Relaxed structures from a DFT study of Ni on Hf's site in HfO2 (P21/c)

They can include metastable forms and reference structures, such as a clean host or a free molecule. Learned potentials proposed many of the starting structures, and made any amorphous part.

A periodic cell (Hf47NiO96, charge +2, net moment 2 μB), relaxed in HSE06:
144
Lattice="-4.2489 10.3633 -5.2169 4.2489 10.3633 5.2169 11.0918 -5.1816 -5.2374" pbc="T T T"
Hf 7.718 5.349 -9.021
O 5.965 6.342 -8.166
O 6.681 3.885 -7.716
O 6.61 8.712 -7.591
O 8.497 0.92 -7.054
O 3.356 6.053 -7.032
O 8.252 6.343 -6.973
O 8.469 11.209 -7.036
Hf 5.117 10.093 -6.759
Hf 5.053 4.955 -6.726
Hf 7.308 2.394 -6.317
Hf 2.189 7.56 -6.305
O 9.015 -1.704 -6.054
O 3.896 3.452 -6.027
O 8.976 3.584 -6.001
Ni 7.331 7.736 -6
O 8.946 8.626 -6.008
O -1.228 8.676 -5.986
O 3.911 8.666 -5.997
O 5.859 6.553 -5.504
O 10.858 -3.932 -5.382
O 10.851 1.282 -5.36
O 10.854 11.621 -5.356
O 5.757 1.273 -5.336
O 10.834 6.437 -5.35
O 0.625 6.454 -5.328
O 0.631 11.619 -5.329
O 5.755 11.551 -5.325
O 6.179 3.962 -5.112
O 6.357 9.044 -5.119
O 1.1 9.102 -5.093
O 8.007 6.964 -4.48
O 8.06 1.738 -4.438
O 2.976 6.864 -4.439
O -2.192 12.068 -4.364
O 2.945 12.075 -4.425
O 8.053 12.099 -4.414
Hf 9.74 -2.352 -4.187
Hf 4.656 7.98 -4.152
Hf 9.768 13.16 -4.156
Hf 4.641 2.792 -4.133
Hf 9.773 2.8 -4.144
Hf -0.476 7.998 -4.129
Hf 9.789 8.008 -4.134
Hf -0.451 13.163 -4.132
Hf 4.658 13.163 -4.135
Hf 6.886 0.225 -3.697
Hf 12.025 0.223 -3.724
Hf 1.762 5.391 -3.701
Hf 6.876 5.379 -3.722
Hf 11.99 5.4 -3.711
Hf 1.774 10.582 -3.707
Hf 6.907 10.586 -3.67
Hf 11.986 10.593 -3.712
Hf 6.858 15.765 -3.708
O 8.642 -0.842 -3.437
O 3.468 4.286 -3.406
O 8.597 4.33 -3.432
O 3.479 9.475 -3.417
O 8.612 9.495 -3.402
O 3.481 14.661 -3.412
O 8.628 14.709 -3.428
O -1.67 9.537 -3.328
O 5.315 6.491 -2.791
O 5.318 1.33 -2.725
O 10.44 1.275 -2.743
O 0.203 6.523 -2.73
O 10.411 6.522 -2.746
O 0.167 11.682 -2.711
O 5.313 11.697 -2.719
O 10.426 11.719 -2.732
O 5.306 16.882 -2.729
O 5.8 -1.33 -2.497
O 0.664 3.848 -2.486
O 5.804 3.846 -2.511
O 10.888 3.82 -2.518
O 0.66 9.032 -2.479
O 5.788 9.026 -2.524
O 10.917 9.044 -2.512
O 0.672 14.197 -2.503
O 5.795 14.214 -2.505
O 7.641 6.084 -1.868
O 2.501 0.88 -1.8
O 7.646 0.861 -1.822
O 2.514 6.046 -1.819
O 12.719 6.045 -1.831
O 2.493 11.228 -1.813
O 7.627 11.241 -1.81
O 2.513 16.426 -1.824
Hf 4.221 -0.214 -1.524
Hf 4.228 4.95 -1.534
Hf -0.896 4.985 -1.529
Hf 9.334 4.962 -1.537
Hf -0.806 10.129 -1.488
Hf 4.222 10.145 -1.53
Hf 9.347 10.156 -1.517
Hf -0.908 15.326 -1.539
Hf 4.224 15.332 -1.529
Hf 1.327 2.381 -1.092
Hf 6.46 2.363 -1.098
Hf 11.548 2.361 -1.092
Hf 1.348 7.538 -1.097
Hf 6.456 7.56 -1.107
Hf 11.545 7.559 -1.107
Hf 1.337 12.742 -1.093
Hf 6.424 12.735 -1.087
Hf 1.333 17.906 -1.103
O 13.272 3.444 -0.828
O 3.037 3.462 -0.785
O 8.168 3.462 -0.813
O 3.047 8.639 -0.804
O 8.161 8.657 -0.803
O 3.035 13.833 -0.802
O 4.886 6.439 -0.144
O 9.987 6.43 -0.127
O 4.861 11.619 -0.115
O 0.231 3.941 0.145
O 5.359 3.918 0.101
O 10.478 3.907 0.104
O 0.249 9.107 0.102
O 5.362 9.106 0.097
O 10.476 9.112 0.107
O 0.186 14.287 0.095
O 5.348 14.289 0.11
O 0.24 19.467 0.093
O 2.08 6.877 0.792
O 7.194 6.887 0.773
O 12.286 6.91 0.771
O 2.05 12.096 0.804
O 7.183 12.067 0.793
O 2.063 17.283 0.8
Hf 3.807 7.983 1.07
Hf 8.9 7.993 1.079
Hf 3.78 13.171 1.086
Hf 6.019 5.388 1.505
Hf 6.006 10.575 1.52
O 2.612 4.296 1.817
O 2.606 9.482 1.791
O 7.719 9.478 1.822
O 2.607 14.691 1.801
O 4.431 6.49 2.486
O 4.44 11.694 2.486
O 4.917 9.012 2.706
Hf 3.341 10.138 3.663

A periodic cell (Hf47NiO96, net moment 2 μB), relaxed in HSE06:
144
Lattice="-4.2489 10.3633 -5.2169 4.2489 10.3633 5.2169 11.0918 -5.1816 -5.2374" pbc="T T T"
Hf 7.686 5.382 -8.995
O 6.069 6.327 -8.15
O 6.679 3.837 -7.735
O 6.649 8.894 -7.623
O 8.492 0.9 -7.049
O 3.376 6.071 -7.048
O 8.455 6.17 -7.031
O 8.477 11.229 -7.038
Hf 5.124 5.028 -6.787
Hf 5.122 10.099 -6.732
Hf 7.299 2.381 -6.324
Hf 2.192 7.553 -6.308
O 9.024 -1.721 -6.02
O 3.912 3.489 -6.023
O 8.985 3.549 -6.015
Ni 7.361 7.745 -6.009
O 8.987 8.642 -6.007
O -1.223 8.661 -6.005
O 3.881 8.667 -6.005
O 10.88 -3.927 -5.415
O 10.858 6.427 -5.354
O 5.835 6.552 -5.43
O 10.853 11.612 -5.355
O 5.754 1.271 -5.344
O 10.84 1.254 -5.347
O 0.622 6.444 -5.334
O 0.63 11.621 -5.338
O 5.734 11.643 -5.344
O 6.211 3.968 -5.134
O 1.095 9.106 -5.101
O 6.199 9.17 -5.054
O 8.049 6.933 -4.489
O 8.06 1.725 -4.439
O 2.958 6.875 -4.439
O -2.18 12.069 -4.379
O 2.939 12.08 -4.431
O 8.056 12.064 -4.445
Hf 4.654 2.816 -4.157
Hf 4.669 7.997 -4.155
Hf 9.786 -2.424 -4.099
Hf 9.765 2.806 -4.141
Hf -0.477 7.996 -4.129
Hf 9.779 8.01 -4.144
Hf -0.458 13.165 -4.134
Hf 4.656 13.172 -4.146
Hf 9.749 13.164 -4.148
Hf 6.901 0.212 -3.691
Hf 11.979 0.179 -3.688
Hf 1.761 5.402 -3.701
Hf 6.868 5.416 -3.748
Hf 11.983 5.402 -3.715
Hf 1.774 10.579 -3.709
Hf 6.871 10.597 -3.689
Hf 11.986 10.585 -3.711
Hf 6.874 15.756 -3.706
O 8.618 -0.888 -3.408
O 3.464 4.291 -3.403
O 8.587 4.329 -3.437
O -1.652 9.49 -3.363
O 3.473 9.485 -3.407
O 8.586 9.482 -3.399
O 8.55 14.618 -3.407
O 3.468 14.666 -3.412
O 5.309 6.503 -2.768
O 5.316 1.331 -2.735
O 10.425 1.311 -2.736
O 0.198 6.516 -2.723
O 10.417 6.523 -2.749
O 0.176 11.683 -2.72
O 5.306 11.702 -2.727
O 10.419 11.697 -2.738
O 5.303 16.876 -2.73
O 5.788 -1.335 -2.501
O 0.665 3.846 -2.484
O 10.886 3.841 -2.52
O 5.798 3.851 -2.522
O 0.683 9.021 -2.487
O 5.779 9.027 -2.481
O 10.909 9.04 -2.507
O 0.672 14.198 -2.5
O 5.777 14.214 -2.503
O 7.634 6.096 -1.871
O 2.504 0.877 -1.81
O 7.639 0.874 -1.824
O 2.515 6.048 -1.817
O 12.727 6.054 -1.839
O 2.497 11.236 -1.816
O 7.628 11.25 -1.807
O 2.505 16.424 -1.821
Hf 4.221 -0.215 -1.531
Hf -0.905 4.954 -1.506
Hf 4.23 4.953 -1.538
Hf 9.326 4.977 -1.545
Hf -0.822 10.115 -1.515
Hf 4.22 10.145 -1.522
Hf 9.336 10.151 -1.525
Hf -0.916 15.318 -1.527
Hf 4.219 15.332 -1.531
Hf 1.33 2.38 -1.096
Hf 6.452 2.367 -1.109
Hf 11.542 2.371 -1.102
Hf 1.336 7.525 -1.08
Hf 6.445 7.56 -1.099
Hf 11.562 7.562 -1.093
Hf 1.332 12.738 -1.09
Hf 6.458 12.757 -1.091
Hf 1.322 17.91 -1.095
O 3.043 3.463 -0.79
O 8.146 3.486 -0.814
O 13.26 3.465 -0.821
O 3.036 8.639 -0.798
O 8.15 8.66 -0.795
O 3.036 13.835 -0.799
O 4.878 6.438 -0.134
O 9.978 6.444 -0.134
O 4.879 11.625 -0.125
O 0.239 3.909 0.147
O 5.357 3.923 0.1
O 10.465 3.929 0.094
O 0.244 9.093 0.108
O 5.346 9.105 0.114
O 10.47 9.112 0.107
O 0.221 14.283 0.108
O 5.35 14.293 0.113
O 0.223 19.461 0.095
O 2.065 6.865 0.802
O 7.19 6.886 0.78
O 12.284 6.894 0.776
O 2.07 12.082 0.797
O 7.192 12.08 0.794
O 2.068 17.262 0.794
Hf 3.782 7.975 1.078
Hf 8.904 7.988 1.077
Hf 3.788 13.171 1.082
Hf 6.009 5.392 1.511
Hf 6.01 10.58 1.51
O 2.615 4.3 1.816
O 2.599 9.478 1.798
O 7.718 9.48 1.812
O 2.603 14.669 1.816
O 4.434 6.499 2.489
O 4.447 11.693 2.469
O 4.914 9.018 2.711
Hf 3.348 10.139 3.672

A periodic cell (Hf47NiO96, charge -1, net moment 1 μB), relaxed in HSE06:
144
Lattice="-4.2489 10.3633 -5.2169 4.2489 10.3633 5.2169 11.0918 -5.1816 -5.2374" pbc="T T T"
Ni 7.847 5.293 -8.639
O 6.287 6.414 -8.034
O 6.642 3.788 -7.682
O 6.645 8.996 -7.74
O 8.492 0.883 -7.054
O 8.492 6.015 -7.059
O 3.394 6.075 -7.051
O 8.479 11.23 -7.035
Hf 5.115 4.953 -6.777
Hf 5.084 10.139 -6.767
Hf 7.306 7.542 -6.365
Hf 7.309 2.358 -6.313
Hf 2.193 7.551 -6.306
O 9.028 8.622 -6.06
O 8.973 -1.665 -6.019
O 3.911 3.472 -6.024
O 9.025 3.461 -6.017
O -1.198 8.643 -6.016
O 3.9 8.651 -6.018
O 10.698 -3.758 -5.538
O 10.85 1.268 -5.353
O 5.743 6.449 -5.383
O 10.852 6.436 -5.356
O 5.742 1.251 -5.343
O 0.616 6.443 -5.329
O 0.624 11.613 -5.335
O 5.746 11.624 -5.348
O 10.859 11.643 -5.349
O 6.217 3.927 -5.099
O 1.105 9.105 -5.103
O 6.227 9.103 -5.132
O 8.06 6.871 -4.475
O 8.056 1.707 -4.417
O 2.942 6.885 -4.426
O -2.237 12.061 -4.406
O 2.941 12.078 -4.425
O 8.07 12.088 -4.43
Hf 9.816 -2.435 -4.181
Hf 4.657 7.989 -4.15
Hf 9.761 7.98 -4.158
Hf 4.655 2.805 -4.141
Hf 9.768 2.801 -4.142
Hf -0.485 8 -4.135
Hf -0.55 13.119 -4.137
Hf 4.653 13.175 -4.143
Hf 9.819 13.225 -4.138
Hf 6.89 0.196 -3.699
Hf 11.983 0.217 -3.717
Hf 1.753 5.39 -3.691
Hf 6.875 5.396 -3.713
Hf 11.994 5.398 -3.706
Hf 1.758 10.584 -3.705
Hf 6.885 10.592 -3.724
Hf 11.983 10.581 -3.711
Hf 6.878 15.766 -3.702
O 8.593 -0.894 -3.415
O 3.467 4.293 -3.404
O 8.584 4.3 -3.415
O -1.662 9.509 -3.381
O 3.471 9.483 -3.417
O 8.581 9.473 -3.431
O 3.463 14.671 -3.411
O 8.573 14.66 -3.411
O 5.312 1.331 -2.73
O 10.425 1.324 -2.737
O 0.194 6.519 -2.726
O 5.309 6.51 -2.746
O 10.403 6.513 -2.747
O 0.197 11.686 -2.72
O 5.312 11.698 -2.745
O 10.418 11.675 -2.742
O 5.305 16.876 -2.725
O 5.786 -1.341 -2.5
O 0.66 3.836 -2.497
O 5.784 3.846 -2.498
O 10.898 3.842 -2.508
O 0.66 9.025 -2.503
O 5.785 9.026 -2.512
O 10.893 9.024 -2.514
O 0.663 14.21 -2.485
O 5.777 14.216 -2.503
O 2.518 0.87 -1.837
O 7.618 0.869 -1.81
O 2.503 6.05 -1.808
O 12.7 6.05 -1.832
O 7.622 6.062 -1.833
O 2.507 11.238 -1.817
O 7.619 11.236 -1.831
O 2.487 16.434 -1.808
Hf 4.219 -0.216 -1.531
Hf 4.213 4.945 -1.515
Hf -0.893 4.955 -1.518
Hf 9.337 4.966 -1.538
Hf -0.87 10.126 -1.516
Hf 4.223 10.146 -1.538
Hf 9.333 10.146 -1.542
Hf -0.89 15.335 -1.522
Hf 4.201 15.338 -1.529
Hf 1.313 2.32 -1.05
Hf 6.432 2.378 -1.087
Hf 11.579 2.38 -1.085
Hf 1.328 7.549 -1.087
Hf 6.435 7.549 -1.097
Hf 11.556 7.562 -1.096
Hf 1.324 12.74 -1.093
Hf 6.448 12.743 -1.105
Hf 1.315 17.959 -1.07
O 3.028 3.461 -0.792
O 8.151 3.471 -0.806
O 13.288 3.478 -0.808
O 3.039 8.649 -0.805
O 8.145 8.646 -0.812
O 3.038 13.83 -0.804
O 4.867 6.434 -0.123
O 9.982 6.438 -0.125
O 4.883 11.623 -0.147
O 5.342 3.913 0.112
O 10.467 3.928 0.103
O 0.237 3.958 0.113
O 0.25 9.103 0.117
O 5.349 9.102 0.105
O 10.45 9.103 0.103
O 0.228 14.294 0.117
O 5.353 14.291 0.105
O 0.245 19.58 0.17
O 2.068 6.901 0.8
O 7.179 6.884 0.785
O 12.297 6.897 0.785
O 2.069 12.083 0.796
O 7.195 12.072 0.773
O 2.066 17.27 0.806
Hf 3.78 8.001 1.093
Hf 8.893 7.981 1.074
Hf 3.794 13.167 1.084
Hf 5.983 5.386 1.52
Hf 6.015 10.579 1.503
O 2.609 4.323 1.812
O 2.61 9.493 1.813
O 7.725 9.476 1.803
O 2.605 14.665 1.807
O 4.463 11.673 2.436
O 4.429 6.522 2.493
O 4.923 9.034 2.728
Hf 3.373 10.189 3.73

A periodic cell (Hf47NiO96, charge -2, net moment 2 μB), relaxed in HSE06:
144
Lattice="-4.2489 10.3633 -5.2169 4.2489 10.3633 5.2169 11.0918 -5.1816 -5.2374" pbc="T T T"
Hf 7.741 5.386 -8.919
O 6.174 6.525 -7.955
O 6.641 3.857 -7.726
O 6.662 9.033 -7.732
O 8.476 0.875 -7.037
O 3.323 6.061 -7.036
O 8.488 6.056 -7.043
O 8.477 11.236 -7.034
Hf 5.003 5.012 -6.761
Hf 5.077 10.134 -6.744
Hf 7.289 2.385 -6.311
Hf 7.299 7.559 -6.316
Ni 2.307 7.647 -6.136
O 9.034 -1.72 -6.046
O 3.912 3.445 -6.031
O 9.015 3.466 -6.037
O -1.222 8.644 -6.024
O 9.032 8.638 -6.046
O 3.982 8.671 -6.008
O 10.854 -3.928 -5.353
O 10.866 6.441 -5.364
O 5.733 1.244 -5.341
O 10.847 1.256 -5.347
O 0.565 6.417 -5.295
O 5.75 6.44 -5.338
O 0.623 11.635 -5.349
O 5.739 11.62 -5.34
O 10.842 11.621 -5.348
O 6.212 3.923 -5.104
O 1.088 9.148 -5.099
O 6.278 9.11 -5.109
O 8.037 1.723 -4.427
O 2.956 6.894 -4.353
O 8.063 6.892 -4.435
O -2.183 12.085 -4.414
O 2.94 12.073 -4.435
O 8.046 12.087 -4.425
Hf -0.418 7.971 -4.172
Hf 4.629 7.993 -4.162
Hf 9.773 7.989 -4.16
Hf 9.765 -2.372 -4.149
Hf 4.654 2.804 -4.139
Hf 9.751 2.803 -4.149
Hf -0.461 13.165 -4.142
Hf 4.648 13.183 -4.132
Hf 9.758 13.186 -4.135
Hf 6.855 0.176 -3.693
Hf 11.98 0.218 -3.71
Hf 1.761 5.426 -3.734
Hf 6.868 5.398 -3.708
Hf 11.988 5.399 -3.726
Hf 1.755 10.577 -3.716
Hf 6.872 10.576 -3.707
Hf 11.988 10.593 -3.711
Hf 6.852 15.817 -3.662
O 8.611 -0.854 -3.441
O 3.477 4.301 -3.418
O 8.591 4.312 -3.422
O -1.633 9.488 -3.412
O 3.477 9.505 -3.407
O 8.599 9.492 -3.429
O 3.432 14.629 -3.408
O 8.577 14.678 -3.425
O 5.163 16.755 -2.877
O 10.429 6.518 -2.76
O 5.305 1.335 -2.732
O 10.432 1.355 -2.741
O 0.192 6.518 -2.708
O 5.317 6.508 -2.725
O 0.196 11.695 -2.735
O 5.303 11.69 -2.731
O 10.415 11.704 -2.735
O 5.766 -1.343 -2.557
O 0.665 3.838 -2.501
O 5.79 3.846 -2.502
O 10.904 3.858 -2.51
O 0.681 9.024 -2.496
O 5.786 9.031 -2.503
O 10.903 9.031 -2.523
O 0.66 14.205 -2.499
O 5.783 14.188 -2.504
O 2.513 0.864 -1.812
O 7.617 0.875 -1.824
O 2.487 6.034 -1.793
O 7.626 6.059 -1.822
O 12.735 6.053 -1.839
O 2.504 11.239 -1.805
O 7.616 11.228 -1.817
O 2.481 16.407 -1.806
Hf 4.265 -0.27 -1.538
Hf -0.888 4.968 -1.528
Hf 4.213 4.967 -1.537
Hf 9.341 4.969 -1.531
Hf -0.89 10.142 -1.537
Hf 4.219 10.147 -1.532
Hf 9.332 10.137 -1.534
Hf -0.895 15.332 -1.526
Hf 4.266 15.393 -1.529
Hf 1.335 2.361 -1.096
Hf 6.44 2.369 -1.099
Hf 11.544 2.383 -1.094
Hf 1.325 7.55 -1.09
Hf 6.44 7.555 -1.095
Hf 11.56 7.56 -1.115
Hf 6.435 12.737 -1.097
Hf 1.351 12.752 -1.092
Hf 1.326 17.916 -1.082
O 3.042 3.457 -0.809
O 8.154 3.471 -0.812
O 13.267 3.466 -0.819
O 3.04 8.641 -0.808
O 8.153 8.645 -0.813
O 3.055 13.842 -0.799
O 10.005 6.459 -0.17
O 4.855 6.441 -0.125
O 4.872 11.62 -0.119
O 0.244 3.928 0.112
O 5.347 3.93 0.103
O 10.457 3.935 0.104
O 0.234 9.105 0.112
O 5.346 9.108 0.107
O 10.479 9.1 0.074
O 0.245 14.297 0.11
O 5.379 14.278 0.104
O 0.231 19.472 0.117
O 2.063 6.907 0.807
O 7.156 6.901 0.784
O 12.307 6.909 0.767
O 2.075 12.09 0.802
O 7.188 12.07 0.793
O 2.057 17.278 0.807
Hf 3.789 7.984 1.079
Hf 8.917 7.966 1.099
Hf 3.797 13.185 1.072
Hf 6.014 5.393 1.521
Hf 6.019 10.575 1.528
O 2.61 4.316 1.8
O 2.611 9.491 1.799
O 7.695 9.458 1.805
O 2.609 14.681 1.805
O 4.43 6.513 2.492
O 4.441 11.692 2.491
O 4.91 9.022 2.722
Hf 3.354 10.148 3.692

A periodic cell (Hf47NiO96, charge -2, net moment 2 μB), relaxed in HSE06:
144
Lattice="-4.2489 10.3633 -5.2169 4.2489 10.3633 5.2169 11.0918 -5.1816 -5.2374" pbc="T T T"
Hf 7.733 5.394 -8.948
O 6.174 6.513 -7.967
O 6.658 3.842 -7.728
O 6.638 9.023 -7.732
O 8.465 0.851 -7.025
O 3.374 6.056 -7.037
O 8.482 6.056 -7.038
O 8.459 11.225 -7.038
Hf 5.088 4.959 -6.77
Hf 5.083 10.15 -6.758
Hf 7.302 2.368 -6.323
Hf 2.184 7.558 -6.311
Hf 7.328 7.57 -6.324
O 9.019 -1.725 -6.041
O 3.901 3.465 -6.032
O 9.018 3.459 -6.04
O 3.917 8.637 -6.04
O -1.132 8.67 -6.002
O 9.032 8.659 -6.031
O 10.85 -3.91 -5.364
O 10.832 1.258 -5.357
O 5.752 6.44 -5.358
O 10.85 6.438 -5.351
O 5.732 1.255 -5.341
O 0.636 6.439 -5.333
O 0.624 11.619 -5.334
O 5.727 11.621 -5.342
O 10.792 11.598 -5.31
O 6.212 3.923 -5.12
O 1.164 9.109 -5.104
O 6.223 9.114 -5.122
O 8.041 1.725 -4.425
O 2.949 6.891 -4.43
O 8.053 6.908 -4.43
O -2.175 12.072 -4.43
O 2.932 12.087 -4.42
O 8.035 12.096 -4.425
Hf 9.765 -2.38 -4.157
Hf 9.767 2.801 -4.153
Hf -0.485 7.993 -4.157
Hf 4.658 7.989 -4.155
Hf 9.775 8.002 -4.16
Hf 9.809 13.152 -4.188
Hf 4.636 2.802 -4.144
Hf -0.466 13.182 -4.127
Hf 4.644 13.185 -4.13
Hf 6.866 0.217 -3.705
Hf 11.992 0.21 -3.711
Hf 1.754 5.398 -3.703
Hf 6.874 5.399 -3.72
Hf 11.997 5.392 -3.705
Hf 1.758 10.575 -3.702
Hf 6.874 10.592 -3.706
Hf 11.988 10.607 -3.749
Hf 6.875 15.749 -3.697
O 8.588 -0.866 -3.432
O 3.477 4.311 -3.416
O 8.588 4.309 -3.433
O -1.638 9.504 -3.402
O 3.485 9.491 -3.424
O 8.587 9.498 -3.427
O 3.463 14.677 -3.419
O 8.593 14.669 -3.427
O 5.314 6.517 -2.755
O 10.407 1.331 -2.741
O 5.318 1.354 -2.736
O 0.203 6.507 -2.72
O 10.419 6.51 -2.742
O 0.189 11.69 -2.726
O 5.301 11.703 -2.729
O 10.419 11.699 -2.723
O 5.308 16.887 -2.733
O 5.797 -1.331 -2.509
O 0.676 3.845 -2.497
O 10.887 3.84 -2.51
O 5.789 3.857 -2.505
O 0.672 9.03 -2.498
O 5.789 9.03 -2.518
O 10.892 9.019 -2.516
O 0.669 14.188 -2.499
O 5.775 14.219 -2.504
O 2.502 0.874 -1.819
O 7.612 0.872 -1.812
O 12.74 6.045 -1.827
O 2.511 6.058 -1.816
O 7.621 6.052 -1.834
O 2.502 11.227 -1.812
O 7.61 11.237 -1.815
O 2.458 16.423 -1.813
Hf 4.212 -0.23 -1.522
Hf -0.901 4.966 -1.532
Hf 4.226 4.968 -1.526
Hf 9.332 4.965 -1.54
Hf -0.895 10.146 -1.526
Hf 4.217 10.136 -1.528
Hf 9.339 10.149 -1.543
Hf -0.848 15.392 -1.524
Hf 4.138 15.375 -1.539
Hf 1.326 2.368 -1.094
Hf 6.43 2.382 -1.088
Hf 11.553 2.371 -1.097
Hf 11.561 7.542 -1.111
Hf 1.326 7.554 -1.089
Hf 6.446 7.559 -1.109
Hf 1.321 12.736 -1.091
Hf 6.423 12.747 -1.088
Ni 1.441 18.01 -0.914
O 3.04 3.471 -0.807
O 8.153 3.465 -0.814
O 13.253 3.462 -0.822
O 3.039 8.644 -0.808
O 8.168 8.643 -0.824
O 3.046 13.807 -0.808
O 4.891 6.459 -0.165
O 9.989 6.434 -0.131
O 4.867 11.607 -0.119
O 0.233 3.929 0.109
O 5.342 3.934 0.109
O 10.458 3.926 0.102
O 0.232 9.107 0.112
O 5.365 9.099 0.08
O 10.471 9.109 0.097
O 0.265 14.277 0.109
O 5.347 14.285 0.118
O 0.223 19.511 0.123
O 2.042 6.901 0.789
O 7.193 6.908 0.773
O 12.292 6.902 0.788
O 2.074 12.069 0.798
O 7.172 12.085 0.795
O 2.09 17.257 0.87
Hf 3.803 7.965 1.104
Hf 8.899 7.991 1.073
Hf 3.789 13.167 1.083
Hf 5.99 10.538 1.53
Hf 5.987 5.452 1.56
O 2.566 4.265 1.814
O 2.58 9.457 1.81
O 7.745 9.509 1.782
O 2.612 14.663 1.804
O 4.297 6.391 2.346
O 4.44 11.697 2.49
O 4.901 9.02 2.665
Hf 3.399 10.092 3.684
